Relaxed surfaces of NiCo3Y2Si4 (P-4m2)

Miller indices refer to the conventional cell with roughly a = 3.9 Å, c = 9.7 Å. A slab's termination, or an adsorbate's site, needn't be the most stable one. Unless it was free, the lattice is the bulk crystal's, which may come from another functional.

A (001) slab (3 Co, 1 Ni, 4 Si and 2 Y atoms, net moment 1 μB), relaxed in RPBE with the first 5 atoms held:
10
Lattice="3.93 0 0 0 3.93 0 0 0 23.8385" pbc="T T F"
Si 1.965 0 6.531
Co 0 0 7.613
Co 1.965 1.965 7.615
Si 0 1.965 8.779
Y 1.965 0 10.03
Si 0 1.965 11.25
Ni 0 0 12.477
Co 1.965 1.965 12.497
Si 1.965 0 13.76
Y 0 1.965 14.694

A (001) slab with H added as an adsorbate (12 Co, 1 H, 4 Ni, 16 Si and 8 Y atoms, net moment 3.9 μB), relaxed in RPBE with the first 20 atoms held:
41
Lattice="7.8601 0 0 0 7.8601 0 0 0 23.8385" pbc="T T F"
Si 1.965 0 6.531
Si 5.895 0 6.531
Si 1.965 3.93 6.531
Si 5.895 3.93 6.531
Co 0 0 7.613
Co 3.93 0 7.613
Co 1.965 1.965 7.615
Co 5.895 1.965 7.615
Co 0 3.93 7.613
Co 3.93 3.93 7.613
Co 1.965 5.895 7.615
Co 5.895 5.895 7.615
Si 0 1.965 8.779
Si 3.93 1.965 8.779
Si 0 5.895 8.779
Si 3.93 5.895 8.779
Y 1.965 0 10.03
Y 5.895 0 10.03
Y 1.965 3.93 10.03
Y 5.895 3.93 10.03
Si 0.002 1.965 11.253
Si 3.928 1.965 11.253
Si 3.947 5.895 11.257
Si 7.843 5.895 11.257
Co 1.965 5.895 12.436
Ni 3.959 0.007 12.474
Ni 7.831 0.007 12.474
Co 1.965 1.964 12.496
Co 5.895 1.965 12.491
Ni 3.96 3.922 12.473
Ni 7.83 3.922 12.473
Co 5.895 5.895 12.532
Si 1.965 3.962 13.677
Si 1.965 7.828 13.678
Si 5.895 0.044 13.815
Si 5.895 3.886 13.815
Y 3.937 5.895 14.663
Y 7.853 5.895 14.663
Y 0.145 1.965 14.813
Y 3.785 1.965 14.813
H 1.965 1.964 16.105

A (001) slab with H added as an adsorbate (12 Co, 1 H, 4 Ni, 16 Si and 8 Y atoms, net moment 4 μB), relaxed in RPBE with the first 20 atoms held:
41
Lattice="7.8601 0 0 0 7.8601 0 0 0 23.8385" pbc="T T F"
Y 0 1.965 6.639
Y 3.93 1.965 6.639
Y 0 5.895 6.639
Y 3.93 5.895 6.639
Si 1.965 0 7.577
Si 5.895 0 7.577
Si 1.965 3.93 7.577
Si 5.895 3.93 7.577
Ni 0 0 8.854
Ni 3.93 0 8.854
Co 1.965 1.965 8.854
Co 5.895 1.965 8.854
Ni 0 3.93 8.854
Ni 3.93 3.93 8.854
Co 1.965 5.895 8.854
Co 5.895 5.895 8.854
Si 0 1.965 10.062
Si 3.93 1.965 10.062
Si 0 5.895 10.062
Si 3.93 5.895 10.062
Y 5.896 0 11.248
Y 1.965 3.93 11.248
Y 1.966 0 11.277
Y 5.895 3.93 11.271
Si 0.008 1.959 12.578
Si 3.924 1.959 12.577
Si 0.008 5.901 12.578
Si 3.924 5.902 12.577
Co 0.011 0 13.736
Co 3.92 0 13.736
Co 1.966 1.955 13.734
Co 5.896 1.96 13.719
Co 0.006 3.93 13.723
Co 3.926 3.93 13.722
Co 1.966 5.905 13.734
Co 5.896 5.9 13.719
Si 5.895 0 14.811
Si 1.966 3.93 14.814
Si 5.896 3.93 14.793
Si 1.966 0 14.944
H 1.965 0 16.457

A (001) slab with N added as an adsorbate (12 Co, 1 N, 4 Ni, 16 Si and 8 Y atoms, net moment 3.8 μB), relaxed in RPBE with the first 20 atoms held:
41
Lattice="7.8601 0 0 0 7.8601 0 0 0 23.8385" pbc="T T F"
Si 1.965 0 6.531
Si 5.895 0 6.531
Si 1.965 3.93 6.531
Si 5.895 3.93 6.531
Co 0 0 7.613
Co 3.93 0 7.613
Co 1.965 1.965 7.615
Co 5.895 1.965 7.615
Co 0 3.93 7.613
Co 3.93 3.93 7.613
Co 1.965 5.895 7.615
Co 5.895 5.895 7.615
Si 0 1.965 8.779
Si 3.93 1.965 8.779
Si 0 5.895 8.779
Si 3.93 5.895 8.779
Y 1.965 0 10.03
Y 5.895 0 10.03
Y 1.965 3.93 10.03
Y 5.895 3.93 10.03
Si 0.015 1.981 11.261
Si 3.915 1.981 11.261
Si 0.015 5.879 11.261
Si 3.915 5.879 11.261
Ni 0.047 0 12.441
Ni 3.883 0 12.441
Co 1.965 1.982 12.535
Co 5.895 2.015 12.461
Ni 0.009 3.93 12.529
Ni 3.921 3.93 12.529
Co 5.895 5.845 12.461
Co 1.965 5.878 12.535
Si 5.895 0 13.532
Si 1.965 0 13.812
Si 5.895 3.93 13.816
Si 1.965 3.93 13.88
Y 4.053 1.846 14.767
Y 7.737 1.846 14.767
Y 4.053 6.014 14.767
Y 7.737 6.014 14.767
N 5.895 0 15.307
